Relaxed surfaces of Ba2MgO3 (Immm)

Miller indices refer to the conventional cell with roughly a = 4.1 Å, b = 3.8 Å, c = 13.3 Å. A slab's termination, or an adsorbate's site, needn't be the most stable one. Unless it was free, the lattice is the bulk crystal's, which may come from another functional.

A (110) slab (20 Ba, 10 Mg and 30 O atoms), relaxed in r2SCAN with the first 14 atoms held:
60
Lattice="5.5912 0 0 0 13.6141 0 0 0 29.707" pbc="T T F"
O 2.101 0 13.463
O 4.896 6.807 13.463
Mg 3.639 0 14.854
O 3.639 2.034 14.854
Ba 0.844 2.051 14.854
O 0.844 4.773 14.854
Ba 3.639 4.756 14.854
Mg 0.844 6.807 14.854
O 0.844 8.841 14.854
Ba 3.639 8.858 14.854
Ba 0.844 11.563 14.854
O 3.639 11.58 14.854
O 5.178 0 16.244
O 2.382 6.807 16.244
O 3.574 1.956 9.031
O 3.574 11.658 9.031
Ba 3.431 4.526 9.227
Ba 3.431 9.088 9.227
O 0.347 4.976 9.389
Mg 0.91 6.807 9.378
O 0.347 8.639 9.389
Mg 3.428 0 9.487
Ba 0.551 2.02 9.459
Ba 0.551 11.594 9.459
O 2.699 6.807 10.03
O 1.727 0 10.304
O 4.633 0 11.024
Mg 3.555 6.807 11.87
Mg 0.746 0 11.968
O 3.342 4.775 11.962
O 3.342 8.839 11.962
Ba 3.375 1.968 12.085
O 0.564 2.246 12.12
Ba 0.628 4.736 12.139
Ba 0.628 8.878 12.139
O 0.564 11.368 12.12
Ba 3.375 11.646 12.085
Ba 3.855 2.071 17.568
O 3.918 4.561 17.587
Ba 1.107 4.839 17.622
Ba 1.107 8.775 17.622
O 3.918 9.053 17.587
Ba 3.855 11.543 17.568
O 1.141 2.032 17.746
Mg 3.737 6.807 17.739
O 1.141 11.582 17.746
Mg 0.928 0 17.837
O 5.441 6.807 18.683
O 2.755 6.807 19.403
O 1.784 0 19.677
Ba 3.932 4.787 20.248
Mg 1.054 6.807 20.22
Ba 3.932 8.828 20.248
Mg 3.573 0 20.329
O 4.136 1.832 20.318
O 4.136 11.783 20.318
Ba 1.052 2.281 20.48
Ba 1.052 11.333 20.48
O 0.909 4.851 20.676
O 0.909 8.763 20.676

A (110) slab (10 Ba, 5 Mg and 15 O atoms), relaxed in r2SCAN with the first 12 atoms held:
30
Lattice="5.5912 0 0 -2.7956 6.807 0 0 0 28.3163" pbc="T T F"
Mg 0.562 0 12.072
O 0.562 2.034 12.072
Ba 3.358 2.051 12.072
Ba 0.562 4.756 12.072
O 3.358 4.773 12.072
O 2.101 0 13.463
Mg 3.639 0 14.854
O 3.639 2.034 14.854
Ba 0.844 2.051 14.854
Ba -1.952 4.756 14.854
O 0.844 4.773 14.854
O 5.178 0 16.244
O 3.573 1.986 9.22
O 0.777 4.821 9.22
Ba 0.578 2.105 9.348
Ba 3.374 4.702 9.348
Mg 3.353 0 9.611
O 1.546 0 10.227
O 4.405 0 11.251
Ba 3.878 2.084 17.479
Ba 1.083 4.723 17.479
Mg 0.968 0 17.747
O 1.148 2.071 17.751
O -1.648 4.736 17.751
O 2.015 0 19.492
O 4.297 1.847 20.23
O 1.502 4.96 20.23
Mg 3.749 0 20.329
Ba 1.195 2.202 20.382
Ba -1.601 4.605 20.382

A (015) slab (10 Ba, 5 Mg and 15 O atoms), relaxed in r2SCAN with the first 14 atoms held:
30
Lattice="4.1476 0 0 -2.0738 11.5845 0 0 0 27.9039" pbc="T T F"
O 0 8.551 11.749
Mg 2.074 8.551 11.749
O 2.074 4.322 12.306
Ba 0 11.272 12.306
Ba 0 2.795 13.394
O 2.074 9.746 13.394
O 0 5.517 13.952
Mg 2.074 5.517 13.952
O 2.074 1.288 14.51
Ba 0 8.239 14.51
O 2.074 6.712 15.598
Ba 2.074 11.345 15.597
O 0 2.483 16.155
Mg 2.074 2.483 16.155
O 2.074 0.493 9.226
Ba 0 9.089 9.33
Mg 0 0.324 9.65
Ba 2.074 2.898 10.069
O 2.074 7.114 10.233
O 2.074 10.165 10.417
O 0 1.825 10.955
Ba 0 5.946 11.211
Ba 0 5.087 16.693
O 0 9.208 16.949
O 2.074 0.869 17.487
O 2.074 3.919 17.67
Ba 2.074 8.135 17.835
Mg 0 10.71 18.253
Ba 0 1.944 18.574
O 2.074 10.54 18.678

A (112) slab (20 Ba, 10 Mg and 30 O atoms), relaxed in r2SCAN with the first 22 atoms held:
60
Lattice="7.3587 0 0 0.4273 11.1742 0 0 0 28.6738" pbc="T T F"
Ba 7.238 2.239 12.538
O 7.33 5.034 12.531
Ba 7.452 7.827 12.538
O 7.543 10.621 12.531
O 4.864 3.588 13.05
O 5.078 9.175 13.05
O 2.398 2.143 13.568
Ba 2.489 4.937 13.561
O 2.612 7.73 13.568
Ba 2.703 10.524 13.561
Mg 4.279 2.071 14.337
Mg 4.493 7.658 14.337
O 6.161 1.999 15.106
Ba 6.283 4.792 15.113
O 6.374 7.586 15.106
Ba 6.497 10.379 15.113
O 3.695 0.554 15.624
O 3.909 6.141 15.624
Ba 1.32 1.903 16.136
O 1.443 4.696 16.142
Ba 1.534 7.49 16.136
O 1.657 10.283 16.142
O 5.365 7.868 7.952
Ba 4.426 5.698 8.571
Ba 4.803 10.243 8.573
Mg 6.776 7.795 9.309
Mg 6.649 2.309 9.446
O 5.72 3.878 9.722
O 1.366 7.74 9.703
O 1.134 2.271 9.834
Ba 0.923 5.138 10.115
Ba 1.149 10.599 10.095
O 5.687 0.893 10.196
O 6.254 9.354 10.2
O 5.94 6.526 10.537
Ba 3.496 2.308 10.917
O 3.624 10.704 10.924
O 3.353 5.204 10.996
Ba 3.716 7.903 11.1
Mg 5.407 4.875 11.529
Mg 5.67 10.49 11.614
Mg 3.316 4.826 17.06
Mg 3.579 10.442 17.145
Ba 5.271 7.414 17.574
O 5.633 10.112 17.678
Ba 5.063 1.834 17.757
O 5.362 4.613 17.75
O 3.047 8.791 18.136
O 2.872 3.249 18.478
O 2.732 5.963 18.474
Ba 0.479 4.718 18.579
Ba 0.704 10.178 18.559
O 7.425 1.871 18.84
O 2.839 0.264 18.951
O 7.62 7.576 18.971
Mg 1.91 1.834 19.228
Mg 2.21 7.521 19.365
Ba 4.183 5.074 20.101
Ba 4.56 9.618 20.103
O 3.621 7.448 20.722
